Relaxed surfaces of PdS2 (Pnnm)

Miller indices refer to the conventional cell with roughly a = 4.3 Å, b = 8.1 Å, c = 3.5 Å. A slab's termination, or an adsorbate's site, needn't be the most stable one. Unless it was free, the lattice is the bulk crystal's, which may come from another functional.

A (010) slab (4 Pd and 8 S atoms), relaxed in r2SCAN:
12
Lattice="3.468 0 0 0 4.3567 0 0 0 27.7786" pbc="T T F"
S 0 0.764 7.169
Pd 1.734 2.161 7.914
S 0 3.591 8.595
S 1.734 1.421 11.162
Pd 0 0.005 11.87
S 1.734 2.95 12.584
S 0 0.771 15.195
Pd 1.734 2.183 15.909
S 0 3.599 16.617
S 1.734 1.413 19.184
Pd 0 4.339 19.865
S 1.734 2.942 20.609
